Relaxed point defects in B11BeSi2MgLi (Cmc21)

Each is one defect in a periodic cell, named by the atoms that it adds and removes. Nearby atoms may have rearranged, and its site needn't be the most stable one. Unless it was free, the lattice is the bulk crystal's, which may come from another functional.

Be in place of one Mg atom (B66Be7Li6Mg5Si12, charge -1, atomic moments summing to 0.4 μB), loosely relaxed in r2SCAN:
96
Lattice="6.1393 0 -8.5306 -3.0696 -5.6627 -8.5306 -3.0696 5.6627 -8.5306" pbc="T T T"
Be 0.011 1.025 -20.881
Si 0.032 -1.08 -20.37
B 0.988 2.4 -19.892
B 1.008 -3.27 -18.441
B 0.006 -1.764 -18.368
Mg -0.045 0.762 -18.443
B 2.077 2.401 -18.423
Si -3.062 -0.972 -18.072
B -3.063 1.126 -17.509
B -1.439 -1.954 -17.346
B 1.461 -1.952 -17.337
B 1.626 3.705 -17.303
B 1.452 -3.697 -16.762
B -1.63 1.972 -16.762
B 1.64 1.969 -16.748
Be 0.007 -1.013 -16.582
Be 3.067 4.647 -16.473
Si 0.002 1.086 -15.971
Si 3.059 -4.612 -15.881
B 0.008 -3.928 -15.759
B -0.981 -2.377 -15.658
Li 3.136 -0.854 -15.675
B -3.069 1.724 -15.748
B 3.083 1.702 -15.745
B 1 -2.373 -15.649
Li -3.293 -0.833 -15.648
B 2.104 3.274 -15.616
Be 2.324 4.734 -14.286
B -4.045 -2.398 -14.169
B -2.073 -2.388 -14.18
B 2.09 -2.348 -14.174
B 4.074 -2.34 -14.157
B -1 3.28 -14.174
B 0.959 3.26 -14.165
B 3.089 -3.833 -14.052
Mg -0.023 -0.828 -14.127
B -0.008 1.746 -14.047
Si 0.047 -4.68 -13.824
Si -3.082 0.984 -13.808
Si 3.08 0.992 -13.8
B -3.066 -1.123 -13.247
B 3.083 -1.083 -13.225
B -0.009 4.553 -13.249
B -1.588 -3.7 -13.053
B 1.638 -3.663 -13.061
B 1.445 1.946 -13.06
B -4.682 1.993 -13.056
B -1.457 1.963 -13.054
B -4.481 -1.975 -12.51
B -1.625 -1.963 -12.506
B 1.645 -1.944 -12.495
B 4.519 -1.945 -12.482
B -1.439 3.689 -12.479
B 1.438 3.679 -12.527
Be -0.006 1.017 -12.282
Si 0.008 -1.088 -11.693
B -3.057 -1.718 -11.495
B 3.079 -1.697 -11.48
B 0.007 3.967 -11.5
Li -0.022 -4.766 -11.425
B -4.026 -3.273 -11.373
B -2.06 -3.27 -11.367
B 2.1 -3.264 -11.379
Li -3.049 0.901 -11.399
Li 3.152 0.877 -11.403
B -0.985 2.384 -11.365
B 1.005 2.385 -11.377
B -0.984 -3.265 -9.903
B 0.995 -3.268 -9.903
Mg -0.034 0.821 -9.855
B -2.071 2.393 -9.886
B 2.092 2.395 -9.928
Mg -3.048 -4.823 -9.802
B 0.009 -1.763 -9.782
B -3.058 3.912 -9.751
Si -3.059 -0.97 -9.552
Si 3.078 -0.973 -9.532
B -3.057 1.123 -8.97
B 3.085 1.128 -8.983
B -1.444 -1.956 -8.787
B 1.458 -1.956 -8.783
B -1.618 3.711 -8.761
B 1.645 1.975 -8.251
B -1.441 -3.7 -8.225
B -1.628 1.968 -8.216
Be 0.008 -1.011 -8.026
Si 0.018 1.095 -7.429
B -0.978 -2.376 -7.108
B 0.989 -2.388 -7.103
Li 3.151 -0.811 -7.125
B -2.072 3.272 -7.05
Mg 0.028 -0.81 -5.576
B 0.027 1.761 -5.51
B -1.428 1.964 -4.52
Be 0.026 1.02 -3.75
Si 0.016 -1.078 -3.13

Be in place of one Si atom (B66Be7Li6Mg6Si11, charge +1, atomic moments summing to 0.6 μB), loosely relaxed in r2SCAN:
96
Lattice="6.1393 0 -8.5306 -3.0696 -5.6627 -8.5306 -3.0696 5.6627 -8.5306" pbc="T T T"
Mg 0.015 -0.709 -22.624
B 1.633 -1.955 -21.035
Be 0.008 1.007 -20.759
Si 0.004 -1.102 -20.201
B 0.998 2.399 -19.877
B 0.963 -3.29 -18.471
Mg 0 0.803 -18.37
B 2.077 2.426 -18.426
B -0.003 -1.781 -18.315
Si -3.047 -0.98 -18.078
B -3.051 1.089 -17.524
B -1.429 -1.986 -17.303
B 1.466 -2.006 -17.334
B 1.599 3.745 -17.314
B 1.395 -3.741 -16.83
B -1.634 1.944 -16.759
B 1.626 2.009 -16.751
Be 3.056 4.67 -16.57
Be 0.038 -1.044 -16.541
Si 0.013 1.083 -15.935
Be 3.063 -4.137 -15.844
B 0.003 -4.002 -15.759
B -3.075 1.669 -15.754
B 1.033 -2.477 -15.651
Li -3.001 -0.875 -15.664
Li 3.119 -0.851 -15.661
B 3.061 1.771 -15.735
B -0.973 -2.422 -15.633
B 2.064 3.333 -15.611
B 2.106 -2.489 -14.189
B 4.031 -2.48 -14.179
B -4.057 -2.375 -14.17
B -2.076 -2.398 -14.169
B -1.006 3.264 -14.16
B 0.975 3.286 -14.153
Mg 0.028 -0.847 -14.116
B 3.077 -4.004 -13.97
B -0.005 1.766 -14.031
Si -0.007 -4.707 -13.802
Si -3.065 0.963 -13.797
Si 3.064 0.988 -13.82
B 3.067 -1.161 -13.276
B -3.059 -1.119 -13.242
B -0.012 4.54 -13.23
B -1.619 -3.711 -13.06
B 1.613 -3.742 -13.017
B -4.678 1.931 -13.014
B -1.458 1.958 -13.042
B 1.446 1.962 -13.045
B -1.629 -1.97 -12.505
B 1.63 -2 -12.513
B 4.51 -1.988 -12.499
B -1.446 3.698 -12.487
B 1.434 3.698 -12.492
Be -0.003 1.014 -12.283
Si 0.006 -1.102 -11.692
B -3.066 -1.713 -11.497
B 3.062 -1.726 -11.51
B -0.002 3.943 -11.483
Li 0.018 -4.816 -11.421
B -4.066 -3.272 -11.39
B -2.069 -3.277 -11.385
B 2.085 -3.274 -11.354
Li -3.057 0.907 -11.405
Li 3.047 0.874 -11.428
B -0.99 2.394 -11.362
B 0.983 2.39 -11.363
B -0.969 -3.286 -9.943
B 0.993 -3.283 -9.903
Mg -0.01 0.816 -9.855
B -2.092 2.419 -9.892
B 2.07 2.379 -9.914
Mg -3.076 -4.729 -9.798
B 0.007 -1.774 -9.789
B -3.075 3.947 -9.778
Si -3.069 -0.97 -9.556
Si 3.038 -0.973 -9.559
B 3.05 1.09 -8.999
B -3.075 1.165 -8.955
B -1.458 -1.997 -8.807
B 1.431 -1.984 -8.766
B -1.612 3.747 -8.778
B -1.399 -3.726 -8.296
B 1.63 1.942 -8.238
B -1.641 2.011 -8.217
Be -0.036 -1.036 -8.012
Si -0.022 1.088 -7.421
B -1.024 -2.465 -7.123
B 0.979 -2.423 -7.093
Li 3.046 -0.888 -7.135
B -2.076 3.331 -7.079
Mg -0.021 -0.837 -5.577
B -0.004 1.768 -5.517
B -1.452 1.967 -4.531
Be -0.005 1.02 -3.761
Si -0.002 -1.072 -3.153

Si in place of one Li atom (B66Be6Li5Mg6Si13, charge +1), loosely relaxed in r2SCAN:
96
Lattice="6.1393 0 -8.5306 -3.0696 -5.6627 -8.5306 -3.0696 5.6627 -8.5306" pbc="T T T"
Mg -0.058 -0.775 -22.672
B 1.423 1.941 -21.596
B 1.63 -1.927 -21.033
Be -0.027 0.992 -20.841
Si -0.026 -1.099 -20.233
B 0.957 2.351 -19.903
B 0.908 -3.288 -18.447
Mg -0.002 0.796 -18.385
B 2.044 2.368 -18.429
B -0.038 -1.765 -18.329
Si -3.096 -0.983 -18.087
B -3.093 1.133 -17.512
B -1.479 -1.952 -17.318
B 1.424 -1.968 -17.344
B 1.574 3.687 -17.322
B 1.39 -3.705 -16.789
B -1.655 1.959 -16.764
B 1.61 1.958 -16.746
Be -0.02 -1.014 -16.562
Be 3.011 4.644 -16.559
Si 3.012 -4.56 -16.016
Si -0.029 1.083 -15.947
B -0.04 -3.934 -15.756
B -3.094 1.72 -15.752
B 0.961 -2.397 -15.652
Li -2.947 -0.829 -15.676
Li 3.182 -0.824 -15.655
B 3.06 1.74 -15.724
B -1.009 -2.367 -15.639
B 2.051 3.277 -15.628
B -2.091 -2.357 -14.173
B 2.053 -2.407 -14.195
B 4.025 -2.403 -14.176
B -4.064 -2.348 -14.186
B -1.019 3.276 -14.186
B 0.946 3.285 -14.17
B 3.042 -3.919 -14.074
Mg 0.006 -0.817 -14.122
B -0.031 1.775 -14.044
Si -0.036 -4.682 -13.826
Si -3.091 0.986 -13.816
Si 3.006 0.975 -13.697
B -0.038 4.559 -13.253
B 3.034 -1.163 -13.231
B -3.075 -1.093 -13.245
B -1.618 -3.668 -13.062
B 1.591 -3.72 -13.073
B -1.486 1.973 -13.054
B 1.401 1.988 -13.036
B 1.603 -1.987 -12.504
B 4.448 -2.008 -12.501
B -1.632 -1.946 -12.503
B -1.47 3.704 -12.519
B 1.398 3.705 -12.502
Be -0.034 1.031 -12.288
Si 0 -1.08 -11.691
B 3.012 -1.796 -11.471
B -3.056 -1.659 -11.489
Si 4.068 0.708 -11.47
B -0.045 3.964 -11.501
Li 0.261 -4.833 -11.438
B 2.048 -3.315 -11.386
B -3.987 -3.194 -11.354
B -2.075 -3.241 -11.352
Li -3.082 0.881 -11.407
B -1.026 2.407 -11.372
B 0.939 2.414 -11.366
B 0.964 -3.275 -9.904
B -0.977 -3.232 -9.913
Mg 0.05 0.82 -9.865
B -2.112 2.385 -9.898
B 2.023 2.401 -9.921
Mg -2.427 -5.106 -9.836
B -0.004 -1.748 -9.782
B -3.115 3.872 -9.776
Si 3.029 -0.982 -9.565
Si -3.089 -0.969 -9.533
B -3.092 1.116 -8.962
B 3.014 1.115 -8.973
B 1.438 -1.97 -8.78
B -1.465 -1.942 -8.788
B -1.657 3.711 -8.786
B -1.456 -3.668 -8.23
B -1.662 1.97 -8.22
B 1.597 1.98 -8.234
Be -0.012 -1.013 -8.024
Si -0.028 1.097 -7.424
Li 3.087 -0.868 -7.168
B -1.003 -2.381 -7.105
B 0.97 -2.4 -7.109
B -2.107 3.289 -7.099
Mg 0.049 -0.827 -5.61
B 0 1.782 -5.527
B -1.415 2.015 -4.524
Be 0.043 1.044 -3.748
Si -0.085 -1.114 -3.149

Si in place of one Li atom (B66Be6Li5Mg6Si13, charge +3), loosely relaxed in r2SCAN:
96
Lattice="6.1393 0 -8.5306 -3.0696 -5.6627 -8.5306 -3.0696 5.6627 -8.5306" pbc="T T T"
Mg -0.058 -0.767 -22.666
B 1.417 1.96 -21.6
B 1.625 -1.94 -21.02
Be -0.036 1.002 -20.838
Si -0.03 -1.11 -20.226
B 0.951 2.377 -19.887
B 0.883 -3.311 -18.439
Mg 0.009 0.79 -18.383
B 2.044 2.374 -18.421
B -0.044 -1.77 -18.332
Si -3.087 -0.982 -18.083
B -3.083 1.133 -17.519
B -1.479 -1.959 -17.317
B 1.425 -1.982 -17.347
B 1.582 3.697 -17.312
B 1.392 -3.704 -16.79
B -1.643 1.973 -16.784
B 1.609 1.961 -16.738
Be -0.025 -1.018 -16.568
Be 3.02 4.653 -16.544
Si 3.022 -4.548 -16.017
Si -0.03 1.091 -15.952
B -0.04 -3.94 -15.752
B -3.08 1.721 -15.753
B 0.959 -2.399 -15.656
Li -3.016 -0.849 -15.675
Li 3.164 -0.843 -15.66
B 3.053 1.757 -15.729
B -1.021 -2.382 -15.642
B 2.049 3.287 -15.618
B -4.081 -2.371 -14.172
B -2.113 -2.382 -14.172
B 2.049 -2.4 -14.207
B 4.043 -2.39 -14.184
B -1.01 3.292 -14.2
B 0.943 3.29 -14.168
B 3.046 -3.899 -14.082
Mg -0.021 -0.826 -14.135
B -0.048 1.778 -14.049
Si -0.031 -4.678 -13.824
Si -3.103 0.988 -13.82
Si 2.966 0.964 -13.675
B -0.033 4.57 -13.253
B 3.026 -1.151 -13.238
B -3.091 -1.113 -13.234
B -1.616 -3.681 -13.058
B 1.59 -3.707 -13.08
B -1.507 1.999 -13.059
B 1.375 1.993 -13.024
B -1.645 -1.971 -12.501
B 1.592 -1.985 -12.52
B 4.448 -2.005 -12.509
B -1.457 3.719 -12.529
B 1.39 3.704 -12.501
Be -0.063 1.034 -12.291
Si -0.02 -1.072 -11.698
B 2.998 -1.779 -11.516
B -3.061 -1.675 -11.473
Si 4.152 0.651 -11.463
B -0.045 3.978 -11.497
Li 0.295 -4.861 -11.448
B 2.042 -3.308 -11.39
Li -3.062 0.878 -11.407
B -1.039 2.427 -11.368
B 0.921 2.418 -11.363
B -2.071 -3.256 -11.341
B -3.984 -3.222 -11.343
B 0.964 -3.275 -9.928
B -0.968 -3.234 -9.922
Mg 0.02 0.833 -9.866
B -2.119 2.39 -9.894
B 2.017 2.398 -9.928
Mg -2.349 -5.139 -9.813
B -0.008 -1.74 -9.806
B -3.107 3.874 -9.756
Si 3.085 -0.921 -9.581
Si -3.091 -0.971 -9.533
B -3.095 1.112 -8.962
B 3.014 1.129 -8.969
B 1.409 -1.98 -8.818
B -1.461 -1.945 -8.793
B -1.65 3.702 -8.771
B -1.431 -3.649 -8.235
B -1.66 1.966 -8.214
B 1.593 1.974 -8.238
Be 0.001 -0.994 -8.042
Si -0.026 1.095 -7.425
Li 3.16 -0.835 -7.151
B -0.978 -2.372 -7.105
B 0.99 -2.385 -7.121
B -2.106 3.28 -7.081
Mg 0.072 -0.822 -5.618
B -0.01 1.758 -5.517
B -1.423 1.99 -4.494
Be 0.058 1.029 -3.737
Si -0.102 -1.135 -3.124

Si in place of one Li atom (B66Be6Li5Mg6Si13, charge -1), loosely relaxed in r2SCAN:
96
Lattice="6.1393 0 -8.5306 -3.0696 -5.6627 -8.5306 -3.0696 5.6627 -8.5306" pbc="T T T"
Mg 0.013 -0.793 -22.671
Be -0.005 1.006 -20.844
Si 0 -1.078 -20.241
B 1.016 2.353 -19.912
B 0.991 -3.198 -18.458
Mg -0.004 0.806 -18.396
B 2.095 2.369 -18.44
B 0.002 -1.718 -18.316
Si -3.091 -0.955 -18.076
B -3.091 1.12 -17.508
B -1.456 -1.903 -17.319
B 1.454 -1.904 -17.316
B 1.646 3.667 -17.3
B 1.436 -3.643 -16.761
B -1.651 1.949 -16.759
B 1.658 1.948 -16.757
Be 3.084 4.644 -16.572
Be 0.004 -0.987 -16.539
Si 3.079 -4.564 -16.024
Si 0.001 1.105 -15.949
B -0.003 -3.916 -15.761
B -3.082 1.717 -15.753
Li -3.021 -0.856 -15.676
Li 3.105 -0.798 -15.657
B 3.083 1.709 -15.729
B 1.004 -2.355 -15.638
B -0.996 -2.347 -15.639
B 2.098 3.268 -15.63
B -4.043 -2.367 -14.187
B -2.072 -2.359 -14.177
B 2.083 -2.398 -14.188
B 4.051 -2.401 -14.182
B -1.013 3.29 -14.176
B 0.974 3.298 -14.173
B 3.064 -3.92 -14.075
Mg -0.022 -0.78 -14.118
B -0.007 1.792 -14.042
Si -0.011 -4.666 -13.82
Si -3.067 0.983 -13.81
Si 3.07 1.013 -13.692
B -3.056 -1.098 -13.253
B -0.024 4.567 -13.256
B 3.071 -1.152 -13.237
B -1.623 -3.681 -13.062
B 1.615 -3.718 -13.081
B -4.69 1.939 -13.078
B 1.426 2.009 -13.051
B -1.454 1.979 -13.05
B -4.497 -1.95 -12.505
B -1.621 -1.956 -12.515
B 1.621 -2 -12.519
B 4.514 -2.009 -12.514
B -1.455 3.709 -12.512
B 1.421 3.72 -12.499
Be -0.007 1.042 -12.284
Si 0.011 -1.095 -11.706
B 3.068 -1.819 -11.511
B -3.043 -1.681 -11.503
B -0.038 3.988 -11.501
Li -0.201 -4.803 -11.403
B -2.087 -3.263 -11.355
B 2.052 -3.31 -11.388
B -4.008 -3.214 -11.374
Li -2.834 0.848 -11.395
B -0.979 2.399 -11.352
B 0.936 2.462 -11.362
Si 3.056 0.403 -11.198
B -1.004 -3.272 -9.915
B 0.971 -3.293 -9.907
Mg 0.617 0.611 -9.926
Mg 5.49 0.597 -9.934
B -2.072 2.383 -9.905
B 2.066 2.474 -9.93
B -0.002 -1.781 -9.794
B -3.068 3.875 -9.796
Si 3.073 -1.114 -9.479
Si -3.054 -0.96 -9.542
B -3.045 1.117 -8.969
B 3.074 1.195 -8.976
B -1.455 -1.965 -8.799
B 1.428 -1.989 -8.767
B -1.617 3.693 -8.794
B -1.441 -3.686 -8.246
B -1.631 1.974 -8.233
B 1.633 2.023 -8.236
Be -0.016 -1.012 -8.038
Si -0.006 1.109 -7.481
B -0.984 -2.381 -7.113
B 0.971 -2.395 -7.099
Li 3.059 -0.866 -7.088
B -2.082 3.275 -7.105
Mg 0.004 -0.768 -5.608
B 0.009 1.783 -5.535
B -1.424 2.002 -4.534
Be 0.008 1.037 -3.765
Si -0.011 -1.097 -3.182

Si in place of one Li atom (B66Be6Li5Mg6Si13, charge +2, atomic moments summing to 0.6 μB), loosely relaxed in r2SCAN:
96
Lattice="6.1393 0 -8.5306 -3.0696 -5.6627 -8.5306 -3.0696 5.6627 -8.5306" pbc="T T T"
Mg -0.055 -0.77 -22.67
B 1.42 1.947 -21.598
B 1.625 -1.932 -21.027
Be -0.032 0.999 -20.837
Si -0.031 -1.103 -20.23
B 0.956 2.364 -19.896
B 0.893 -3.3 -18.441
Mg 0.008 0.793 -18.384
B 2.044 2.371 -18.425
B -0.043 -1.768 -18.33
Si -3.091 -0.984 -18.084
B -3.087 1.134 -17.515
B -1.48 -1.957 -17.317
B 1.423 -1.974 -17.346
B 1.578 3.691 -17.316
B 1.393 -3.703 -16.786
B -1.648 1.966 -16.775
B 1.608 1.958 -16.742
Be -0.024 -1.017 -16.565
Be 3.015 4.647 -16.551
Si 3.016 -4.556 -16.014
Si -0.03 1.084 -15.949
B -0.038 -3.937 -15.753
B -3.086 1.723 -15.754
B 0.959 -2.397 -15.653
Li -2.95 -0.829 -15.676
Li 3.181 -0.832 -15.66
B 3.056 1.748 -15.727
B -1.015 -2.376 -15.64
B 2.049 3.281 -15.623
B -4.075 -2.359 -14.181
B -2.105 -2.373 -14.172
B 2.052 -2.402 -14.201
B 4.034 -2.397 -14.181
B -1.015 3.285 -14.193
B 0.944 3.286 -14.168
B 3.043 -3.907 -14.077
Mg -0.002 -0.822 -14.128
B -0.041 1.776 -14.046
Si -0.034 -4.68 -13.824
Si -3.099 0.991 -13.817
Si 2.984 0.971 -13.693
B -0.034 4.564 -13.253
B 3.032 -1.156 -13.236
B -3.085 -1.105 -13.24
B -1.619 -3.679 -13.059
B 1.59 -3.71 -13.075
B -1.499 1.986 -13.056
B 1.388 1.989 -13.029
B -1.641 -1.962 -12.501
B 1.597 -1.982 -12.512
B 4.45 -2.009 -12.507
B -1.463 3.715 -12.524
B 1.395 3.704 -12.501
Be -0.051 1.033 -12.29
Si -0.013 -1.076 -11.696
B 3.011 -1.784 -11.498
B -3.061 -1.669 -11.48
Si 4.109 0.688 -11.472
B -0.044 3.971 -11.499
Li 0.28 -4.847 -11.442
B 2.046 -3.307 -11.386
Li -3.056 0.881 -11.406
B -1.034 2.418 -11.37
B 0.929 2.415 -11.364
B -2.076 -3.251 -11.345
B -3.988 -3.209 -11.35
B 0.963 -3.273 -9.917
B -0.974 -3.233 -9.917
Mg 0.035 0.824 -9.866
B -2.116 2.388 -9.895
B 2.018 2.398 -9.925
Mg -2.375 -5.131 -9.823
B -0.008 -1.745 -9.795
B -3.112 3.871 -9.764
Si 3.058 -0.951 -9.57
Si -3.092 -0.972 -9.532
B -3.094 1.114 -8.963
B 3.017 1.122 -8.971
B 1.424 -1.97 -8.803
B -1.465 -1.943 -8.792
B -1.653 3.708 -8.778
B -1.446 -3.661 -8.232
B -1.661 1.968 -8.217
B 1.595 1.975 -8.236
Be -0.009 -1.005 -8.034
Si -0.029 1.094 -7.422
Li 3.113 -0.855 -7.156
B -0.993 -2.377 -7.107
B 0.982 -2.391 -7.118
B -2.107 3.285 -7.091
Mg 0.06 -0.826 -5.616
B -0.008 1.768 -5.522
B -1.424 2.003 -4.51
Be 0.044 1.036 -3.74
Si -0.097 -1.126 -3.13

Si in place of one Mg atom (B66Be6Li6Mg5Si13, charge -2), loosely relaxed in r2SCAN:
96
Lattice="6.1393 0 -8.5306 -3.0696 -5.6627 -8.5306 -3.0696 5.6627 -8.5306" pbc="T T T"
Si -0.011 -0.392 -22.857
Be 0.005 1.02 -20.86
Si 0.002 -1.105 -20.362
B 0.976 2.402 -19.89
B 0.977 -3.266 -18.448
Mg 0.007 0.718 -18.443
B 2.059 2.384 -18.425
B -0.007 -1.759 -18.346
Si -3.063 -1.002 -18.027
B -3.059 1.106 -17.503
B -1.445 -1.978 -17.323
B 1.438 -1.959 -17.331
B 1.619 3.684 -17.3
B 1.426 -3.681 -16.787
B 1.634 1.938 -16.76
B -1.631 1.957 -16.757
Be -0.009 -1.026 -16.573
Be 3.068 4.625 -16.495
Si 3.069 -4.503 -15.985
Si -0.002 1.075 -15.968
B 0.008 -3.938 -15.747
Li 3.137 -0.84 -15.665
B -3.07 1.72 -15.744
B 3.066 1.707 -15.743
B -0.98 -2.398 -15.643
B 0.986 -2.381 -15.639
Li -3.792 -0.638 -15.579
B 2.066 3.245 -15.596
B -4.02 -2.433 -14.182
B -2.079 -2.408 -14.18
B 2.061 -2.357 -14.17
B 4.082 -2.352 -14.159
B 0.952 3.239 -14.167
B -0.991 3.252 -14.175
Mg -0.123 -0.809 -14.133
B 3.078 -3.823 -14.045
B -0.028 1.734 -14.033
Si 0.043 -4.699 -13.802
Si -3.105 0.962 -13.801
Si 3.07 0.986 -13.792
B -3.064 -1.153 -13.244
B 3.077 -1.089 -13.222
B -0.001 4.514 -13.229
B -1.586 -3.73 -13.047
B 1.621 -3.66 -13.046
B -1.479 1.933 -13.04
B -4.68 2.001 -13.04
B 1.439 1.956 -13.049
B -4.485 -1.995 -12.503
B -1.625 -1.989 -12.5
B 1.64 -1.944 -12.483
B 4.508 -1.943 -12.477
B -1.439 3.674 -12.489
B 1.411 3.668 -12.484
Be -0.012 1.003 -12.282
Si 0.002 -1.093 -11.687
B -3.058 -1.746 -11.495
B 3.072 -1.686 -11.474
B -0.012 3.921 -11.469
Li 0.03 -4.839 -11.403
B -4.038 -3.287 -11.375
B -2.049 -3.299 -11.371
B 2.102 -3.271 -11.37
Li -3.107 0.87 -11.41
Li 3.043 0.862 -11.401
B -1.013 2.361 -11.363
B 0.968 2.374 -11.356
Mg -3.076 -4.847 -9.877
B -0.973 -3.279 -9.916
B 0.996 -3.29 -9.901
Mg -0.051 0.81 -9.856
B -2.08 2.371 -9.893
B 2.081 2.39 -9.91
B 0.015 -1.776 -9.785
B -3.07 3.898 -9.757
Si -3.07 -0.987 -9.557
Si 3.062 -0.987 -9.496
B -3.071 1.105 -8.996
B 3.07 1.116 -8.973
B -1.437 -1.96 -8.799
B 1.457 -1.98 -8.783
B -1.62 3.678 -8.766
B -1.421 -3.687 -8.254
B -1.637 1.938 -8.224
B 1.64 1.961 -8.233
Be 0.016 -1.026 -8.03
Si 0.008 1.072 -7.422
B -0.972 -2.38 -7.109
B 0.989 -2.404 -7.102
Li 3.79 -0.64 -7.055
B -2.062 3.237 -7.064
Mg 0.125 -0.815 -5.587
B 0.039 1.734 -5.504
B -1.436 1.952 -4.529
Be 0.02 1.003 -3.756
Si 0.009 -1.097 -3.139

Si in place of one Mg atom (B66Be6Li6Mg5Si13, charge -1, atomic moments summing to 0.5 μB), loosely relaxed in r2SCAN:
96
Lattice="6.1393 0 -8.5306 -3.0696 -5.6627 -8.5306 -3.0696 5.6627 -8.5306" pbc="T T T"
Si -0.136 -0.426 -22.83
Be 0.01 1.02 -20.854
Si 0.002 -1.113 -20.341
B 0.984 2.398 -19.891
B 0.984 -3.272 -18.44
Mg -0.014 0.736 -18.426
B 2.071 2.385 -18.43
B 0 -1.763 -18.336
Si -3.056 -0.999 -18.037
B -3.057 1.108 -17.504
B -1.441 -1.975 -17.32
B 1.447 -1.963 -17.322
B 1.622 3.689 -17.3
B 1.429 -3.689 -16.772
B 1.636 1.941 -16.764
B -1.626 1.959 -16.759
Be -0.002 -1.027 -16.566
Be 3.072 4.628 -16.511
Si 3.078 -4.52 -15.969
Si 0.001 1.076 -15.964
B 0.006 -3.941 -15.744
Li 3.133 -0.839 -15.666
B -3.064 1.721 -15.744
B 3.068 1.707 -15.741
B -0.983 -2.395 -15.641
B 0.99 -2.384 -15.634
Li -3.677 -0.67 -15.626
B 2.08 3.244 -15.605
B -4.037 -2.416 -14.176
B -2.081 -2.397 -14.179
B 2.069 -2.357 -14.171
B 4.081 -2.35 -14.161
B 0.962 3.243 -14.16
B -0.987 3.257 -14.176
Mg -0.108 -0.812 -14.13
B 3.083 -3.824 -14.043
B -0.02 1.737 -14.036
Si 0.027 -4.694 -13.804
Si -3.082 0.973 -13.804
Si 3.073 0.985 -13.79
B -3.07 -1.139 -13.244
B 3.079 -1.092 -13.226
B -0.002 4.518 -13.227
B -1.595 -3.715 -13.047
B 1.623 -3.666 -13.048
B -1.467 1.94 -13.041
B -4.675 1.994 -13.047
B 1.444 1.954 -13.048
B -4.489 -1.987 -12.501
B -1.629 -1.979 -12.5
B 1.641 -1.947 -12.49
B 4.513 -1.948 -12.485
B -1.438 3.677 -12.489
B 1.414 3.667 -12.482
Be -0.007 1.003 -12.281
Si 0.005 -1.1 -11.688
B -3.062 -1.736 -11.49
B 3.077 -1.697 -11.478
B -0.011 3.921 -11.469
Li 0.024 -4.831 -11.401
B -4.039 -3.282 -11.372
B -2.057 -3.288 -11.369
B 2.103 -3.27 -11.371
Li -3.096 0.854 -11.408
Li 3.054 0.867 -11.403
B -1.008 2.363 -11.363
B 0.975 2.374 -11.355
Mg -3.079 -4.851 -9.873
B -0.977 -3.279 -9.913
B 0.997 -3.286 -9.903
Mg -0.023 0.809 -9.853
B -2.087 2.371 -9.897
B 2.086 2.389 -9.907
B 0.012 -1.777 -9.784
B -3.067 3.894 -9.769
Si -3.068 -0.987 -9.55
Si 3.065 -0.987 -9.515
B -3.068 1.106 -8.985
B 3.073 1.114 -8.972
B -1.439 -1.962 -8.793
B 1.458 -1.975 -8.783
B -1.62 3.683 -8.766
B -1.416 -3.691 -8.245
B -1.636 1.944 -8.228
B 1.641 1.961 -8.231
Be 0.014 -1.023 -8.027
Si 0.008 1.079 -7.424
B -0.969 -2.38 -7.107
B 0.996 -2.4 -7.103
Li 3.615 -0.706 -7.096
B -2.074 3.24 -7.071
Mg 0.113 -0.811 -5.588
B 0.029 1.749 -5.508
B -1.439 1.958 -4.525
Be 0.016 1.009 -3.758
Si 0.01 -1.092 -3.148
